Relaxed structures from a DFT study of CO adsorbed on bare Pt(111)

They can include metastable forms and reference structures, such as a clean host or a free molecule. Learned potentials proposed many of the starting structures, and made any amorphous part.

A slab (COPt64), relaxed in rev-vdW-DF2 with the first 32 atoms held:
66
Lattice="11.1835 0 0 -5.5917 9.6852 0 0 0 24.1752" pbc="T T F"
Pt 0 1.615 5.037
Pt 2.796 1.615 5.037
Pt 5.591 1.615 5.037
Pt 8.388 1.615 5.037
Pt -1.398 4.035 5.037
Pt 1.398 4.035 5.037
Pt 4.193 4.035 5.037
Pt 6.99 4.035 5.037
Pt -2.796 6.457 5.037
Pt 0 6.457 5.037
Pt 2.796 6.457 5.037
Pt 5.592 6.457 5.037
Pt -4.193 8.878 5.037
Pt -1.398 8.878 5.037
Pt 1.398 8.878 5.037
Pt 4.193 8.878 5.037
Pt 1.398 0.807 7.319
Pt 4.193 0.807 7.319
Pt 6.99 0.807 7.319
Pt 9.786 0.807 7.319
Pt 0 3.228 7.319
Pt 2.796 3.228 7.319
Pt 5.592 3.228 7.319
Pt 8.388 3.228 7.319
Pt -1.398 5.65 7.319
Pt 1.398 5.65 7.319
Pt 4.193 5.65 7.319
Pt 6.99 5.65 7.319
Pt -2.796 8.07 7.319
Pt 0 8.07 7.319
Pt 2.796 8.07 7.319
Pt 5.592 8.07 7.319
Pt 0 0 9.572
Pt 8.388 0 9.572
Pt -1.398 2.447 9.595
Pt 1.395 2.421 9.573
Pt 4.193 2.421 9.579
Pt 6.993 2.421 9.573
Pt -2.789 4.847 9.606
Pt -0.007 4.847 9.606
Pt 2.795 4.844 9.573
Pt 5.593 4.844 9.573
Pt -4.171 7.25 9.595
Pt -1.398 7.256 9.606
Pt 1.376 7.25 9.595
Pt 4.193 7.264 9.572
Pt -2.797 9.683 9.573
Pt 0.001 9.683 9.573
Pt -0.002 1.613 11.871
Pt 2.793 1.612 11.875
Pt 5.594 1.612 11.875
Pt 8.389 1.613 11.871
Pt 1.436 4.013 11.867
Pt 4.193 4.039 11.875
Pt 6.952 4.013 11.867
Pt 2.797 6.459 11.873
Pt 5.591 6.459 11.871
Pt -4.196 8.878 11.871
Pt -1.398 8.922 11.867
Pt 1.401 8.878 11.871
Pt 4.193 8.878 11.868
Pt -1.398 4.001 11.984
Pt -2.827 6.475 11.984
Pt 0.03 6.475 11.984
C -1.397 5.648 13.293
O -1.397 5.649 14.48

A slab (COPt64), relaxed in vdW-DF2 with the first 32 atoms held:
66
Lattice="11.6431 0 0 -5.8215 10.0832 0 0 0 25.1688" pbc="T T F"
Pt 0 1.681 5.244
Pt 2.911 1.681 5.244
Pt 5.821 1.681 5.244
Pt 8.732 1.681 5.244
Pt -1.456 4.201 5.244
Pt 1.456 4.201 5.244
Pt 4.366 4.201 5.244
Pt 7.277 4.201 5.244
Pt -2.911 6.722 5.244
Pt 0 6.722 5.244
Pt 2.911 6.722 5.244
Pt 5.821 6.722 5.244
Pt -4.366 9.243 5.244
Pt -1.456 9.243 5.244
Pt 1.456 9.243 5.244
Pt 4.366 9.243 5.244
Pt 1.456 0.84 7.62
Pt 4.366 0.84 7.62
Pt 7.277 0.84 7.62
Pt 10.188 0.84 7.62
Pt 0 3.361 7.62
Pt 2.911 3.361 7.62
Pt 5.821 3.361 7.62
Pt 8.732 3.361 7.62
Pt -1.456 5.882 7.62
Pt 1.456 5.882 7.62
Pt 4.366 5.882 7.62
Pt 7.277 5.882 7.62
Pt -2.911 8.402 7.62
Pt 0 8.402 7.62
Pt 2.911 8.402 7.62
Pt 5.821 8.402 7.62
Pt -0.001 -0.001 9.965
Pt 8.733 -0.001 9.964
Pt 1.45 2.521 9.962
Pt 4.366 2.521 9.971
Pt 7.283 2.521 9.962
Pt -1.456 2.555 9.993
Pt -2.9 5.048 10.008
Pt -0.011 5.048 10.008
Pt 2.908 5.046 9.962
Pt 5.824 5.046 9.962
Pt -4.336 7.545 9.993
Pt -1.456 7.55 10.008
Pt 1.426 7.545 9.993
Pt 4.366 7.563 9.965
Pt -2.913 10.078 9.962
Pt 0.003 10.078 9.962
Pt -0.005 1.679 12.371
Pt 2.903 1.675 12.369
Pt 5.829 1.675 12.369
Pt 8.736 1.679 12.371
Pt 1.51 4.169 12.358
Pt 4.366 4.21 12.369
Pt 7.222 4.169 12.358
Pt 2.91 6.727 12.372
Pt 5.822 6.727 12.371
Pt -4.369 9.24 12.371
Pt 1.459 9.24 12.371
Pt 4.366 9.243 12.366
Pt -1.456 9.306 12.358
Pt -1.456 4.151 12.507
Pt -2.955 6.748 12.507
Pt 0.044 6.748 12.507
C -1.454 5.88 13.809
O -1.454 5.881 14.996

A slab (COPt64), relaxed in RPBE with the first 32 atoms held:
66
Lattice="11.2922 0 0 -5.6461 9.7794 0 0 0 24.4104" pbc="T T F"
Pt 0 1.63 5.085
Pt 2.824 1.63 5.085
Pt 5.646 1.63 5.085
Pt 8.469 1.63 5.085
Pt -1.412 4.074 5.085
Pt 1.412 4.074 5.085
Pt 4.234 4.074 5.085
Pt 7.058 4.074 5.085
Pt -2.824 6.52 5.085
Pt 0 6.52 5.085
Pt 2.823 6.52 5.085
Pt 5.646 6.52 5.085
Pt -4.234 8.965 5.085
Pt -1.412 8.965 5.085
Pt 1.412 8.965 5.085
Pt 4.234 8.965 5.085
Pt 1.412 0.815 7.39
Pt 4.234 0.815 7.39
Pt 7.058 0.815 7.39
Pt 9.881 0.815 7.39
Pt 0 3.26 7.39
Pt 2.823 3.26 7.39
Pt 5.646 3.26 7.39
Pt 8.469 3.26 7.39
Pt -1.412 5.705 7.39
Pt 1.412 5.705 7.39
Pt 4.234 5.705 7.39
Pt 7.058 5.705 7.39
Pt -2.824 8.149 7.39
Pt 0 8.149 7.39
Pt 2.823 8.149 7.39
Pt 5.646 8.149 7.39
Pt 0 0 9.663
Pt 8.469 0 9.662
Pt 1.408 2.444 9.662
Pt 4.234 2.445 9.669
Pt 7.061 2.444 9.662
Pt -1.412 2.474 9.688
Pt -2.816 4.894 9.698
Pt -0.007 4.894 9.698
Pt 2.822 4.892 9.662
Pt 5.648 4.892 9.662
Pt -4.209 7.319 9.688
Pt -1.412 7.326 9.698
Pt 1.386 7.319 9.688
Pt 4.234 7.334 9.663
Pt -2.825 9.776 9.662
Pt 0.002 9.776 9.662
Pt -0.004 1.631 11.984
Pt 2.818 1.627 11.987
Pt 5.65 1.627 11.987
Pt 8.472 1.631 11.984
Pt 1.455 4.049 11.979
Pt 7.014 4.049 11.979
Pt 4.234 4.08 11.987
Pt 2.821 6.522 11.985
Pt 5.648 6.522 11.984
Pt -4.236 8.962 11.984
Pt -1.412 9.015 11.979
Pt 1.413 8.962 11.984
Pt 4.234 8.965 11.98
Pt -1.412 4.047 12.111
Pt -2.848 6.534 12.111
Pt 0.024 6.534 12.111
C -1.411 5.703 13.426
O -1.411 5.704 14.62

A slab (Pt64), relaxed in RPBE with the first 32 atoms held:
64
Lattice="11.2922 0 0 -5.6461 9.7794 0 0 0 24.4104" pbc="T T F"
Pt 0 1.63 5.085
Pt 2.824 1.63 5.085
Pt 5.646 1.63 5.085
Pt 8.469 1.63 5.085
Pt -1.412 4.074 5.085
Pt 1.412 4.074 5.085
Pt 4.234 4.074 5.085
Pt 7.058 4.074 5.085
Pt -2.824 6.52 5.085
Pt 0 6.52 5.085
Pt 2.823 6.52 5.085
Pt 5.646 6.52 5.085
Pt -4.234 8.965 5.085
Pt -1.412 8.965 5.085
Pt 1.412 8.965 5.085
Pt 4.234 8.965 5.085
Pt 1.412 0.815 7.39
Pt 4.234 0.815 7.39
Pt 7.058 0.815 7.39
Pt 9.881 0.815 7.39
Pt 0 3.26 7.39
Pt 2.823 3.26 7.39
Pt 5.646 3.26 7.39
Pt 8.469 3.26 7.39
Pt -1.412 5.705 7.39
Pt 1.412 5.705 7.39
Pt 4.234 5.705 7.39
Pt 7.058 5.705 7.39
Pt -2.824 8.149 7.39
Pt 0 8.149 7.39
Pt 2.823 8.149 7.39
Pt 5.646 8.149 7.39
Pt 0 0 9.672
Pt 2.823 0 9.672
Pt 5.646 0 9.671
Pt 8.469 0 9.672
Pt -1.412 2.445 9.672
Pt 1.412 2.445 9.672
Pt 4.235 2.445 9.672
Pt 7.058 2.445 9.672
Pt -2.823 4.89 9.672
Pt 0 4.89 9.671
Pt 2.823 4.89 9.672
Pt 5.646 4.89 9.672
Pt -4.235 7.334 9.672
Pt -1.411 7.335 9.672
Pt 1.412 7.335 9.672
Pt 4.235 7.334 9.672
Pt 0 1.631 11.99
Pt 2.823 1.63 11.99
Pt 5.647 1.631 11.991
Pt 8.469 1.631 11.991
Pt -1.411 4.075 11.991
Pt 1.412 4.075 11.99
Pt 4.235 4.075 11.991
Pt 7.058 4.075 11.991
Pt -2.823 6.52 11.99
Pt 0 6.52 11.99
Pt 2.823 6.52 11.991
Pt 5.646 6.52 11.991
Pt -4.234 8.965 11.99
Pt -1.411 8.965 11.99
Pt 1.412 8.965 11.99
Pt 4.235 8.965 11.99
